Relaxed surfaces of Ni (Fm-3m)

Miller indices refer to the conventional cell with roughly a = 3.5 Å. A slab's termination, or an adsorbate's site, needn't be the most stable one. Unless it was free, the lattice is the bulk crystal's, which may come from another functional.

A (111) slab (Ni8, net moment 5.2 μB), relaxed in PBEsol:
8
Lattice="2.4488 0 0 -1.2244 2.1207 0 0 0 27.9759" pbc="T T F"
Ni 0 0 7.008
Ni 0 1.414 8.982
Ni 1.224 0.707 10.983
Ni 0 0 12.986
Ni 0 1.414 14.99
Ni 1.224 0.707 16.993
Ni 0 0 18.994
Ni 0 1.414 20.968

A (100) slab (Ni9, net moment 5.9 μB), relaxed in PBEsol:
9
Lattice="2.4488 0 0 0 2.4488 0 0 0 27.8323" pbc="T T F"
Ni 0 0 7.044
Ni 1.224 1.224 8.712
Ni 0 0 10.454
Ni 1.224 1.224 12.187
Ni 0 0 13.916
Ni 1.224 1.224 15.646
Ni 0 0 17.378
Ni 1.224 1.224 19.121
Ni 0 0 20.789

A (311) slab (Ni14, net moment 9.1 μB), relaxed in PBEsol:
14
Lattice="2.4488 0 0 -1.2244 4.0608 0 0 0 27.554" pbc="T T F"
Ni 1.224 4.035 7.114
Ni 0 2.193 7.996
Ni 1.224 0.381 9.098
Ni 1.224 2.585 10.115
Ni 0 0.741 11.173
Ni 0 2.953 12.204
Ni 1.224 1.108 13.261
Ni 1.224 3.322 14.293
Ni 0 1.477 15.35
Ni 0 3.689 16.381
Ni 1.224 1.845 17.439
Ni 1.224 4.049 18.456
Ni 0 2.237 19.558
Ni 1.224 0.395 20.44

A (221) slab (Ni18, net moment 12 μB), relaxed in PBEsol:
18
Lattice="2.4488 0 0 0 7.3463 0 0 0 23.7921" pbc="T T F"
Ni 0 0.046 7.104
Ni 1.224 2.05 7.607
Ni 0 4.069 8.153
Ni 1.224 6.087 8.689
Ni 0 0.808 9.316
Ni 1.224 2.87 9.881
Ni 0 4.907 10.449
Ni 1.224 6.939 11.035
Ni 0 1.635 11.601
Ni 1.224 3.671 12.191
Ni 0 5.713 12.757
Ni 1.224 0.399 13.343
Ni 0 2.436 13.911
Ni 1.224 4.498 14.476
Ni 0 6.565 15.103
Ni 1.224 1.237 15.639
Ni 0 3.256 16.185
Ni 1.224 5.259 16.688

A (211) slab (Ni15, net moment 9.9 μB), relaxed in PBEsol:
15
Lattice="2.4488 0 0 0 5.9982 0 0 0 23.8766" pbc="T T F"
Ni 0 5.945 7.112
Ni 1.224 3.989 7.739
Ni 0 2.001 8.349
Ni 1.224 0.013 9.139
Ni 0 3.989 9.828
Ni 1.224 2 10.502
Ni 0 0.003 11.248
Ni 1.224 3.999 11.938
Ni 0 1.997 12.629
Ni 1.224 5.998 13.375
Ni 0 4.008 14.048
Ni 1.224 1.986 14.738
Ni 0 5.997 15.527
Ni 1.224 4.009 16.138
Ni 0 2.052 16.764

A (221) slab (Ni36, net moment 23.8 μB), relaxed in PBEsol:
36
Lattice="2.4488 0 0 0 14.6926 0 0 0 24.3692" pbc="T T F"
Ni 0 0.056 7.11
Ni 1.224 2.061 7.615
Ni 1.224 9.42 7.672
Ni 0 4.076 8.18
Ni 0 11.428 8.155
Ni 1.224 6.106 8.727
Ni 1.224 13.436 8.693
Ni 0 0.814 9.321
Ni 0 8.121 9.26
Ni 1.224 2.87 9.894
Ni 1.224 10.196 9.88
Ni 0 4.911 10.456
Ni 0 12.252 10.451
Ni 1.224 6.949 11.027
Ni 1.224 14.283 11.035
Ni 0 1.639 11.608
Ni 0 8.976 11.603
Ni 1.224 3.683 12.194
Ni 1.224 11.009 12.175
Ni 0 5.717 12.766
Ni 0 13.054 12.761
Ni 1.224 0.41 13.335
Ni 1.224 7.743 13.343
Ni 0 2.44 13.919
Ni 0 9.782 13.914
Ni 1.224 4.497 14.489
Ni 1.224 11.823 14.475
Ni 0 13.879 15.048
Ni 0 6.572 15.11
Ni 1.224 8.586 15.642
Ni 1.224 1.256 15.676
Ni 0 3.264 16.214
Ni 0 10.616 16.189
Ni 1.224 5.272 16.697
Ni 1.224 12.632 16.754
Ni 0 14.636 17.259

A (331) slab (Ni14, net moment 9.3 μB), relaxed in PBEsol:
14
Lattice="2.4488 0 0 1.2244 5.337 0 0 0 24.3083" pbc="T T F"
Ni 2.449 0.019 7.103
Ni 1.224 1.965 7.796
Ni 2.449 3.902 8.55
Ni 2.449 0.561 9.384
Ni 1.224 2.541 10.17
Ni 2.449 4.496 10.963
Ni 2.449 1.125 11.753
Ni 1.224 3.088 12.555
Ni 2.449 5.055 13.345
Ni 2.449 1.672 14.138
Ni 1.224 3.652 14.924
Ni 1.224 0.311 15.758
Ni 2.449 2.249 16.513
Ni 1.224 4.194 17.205
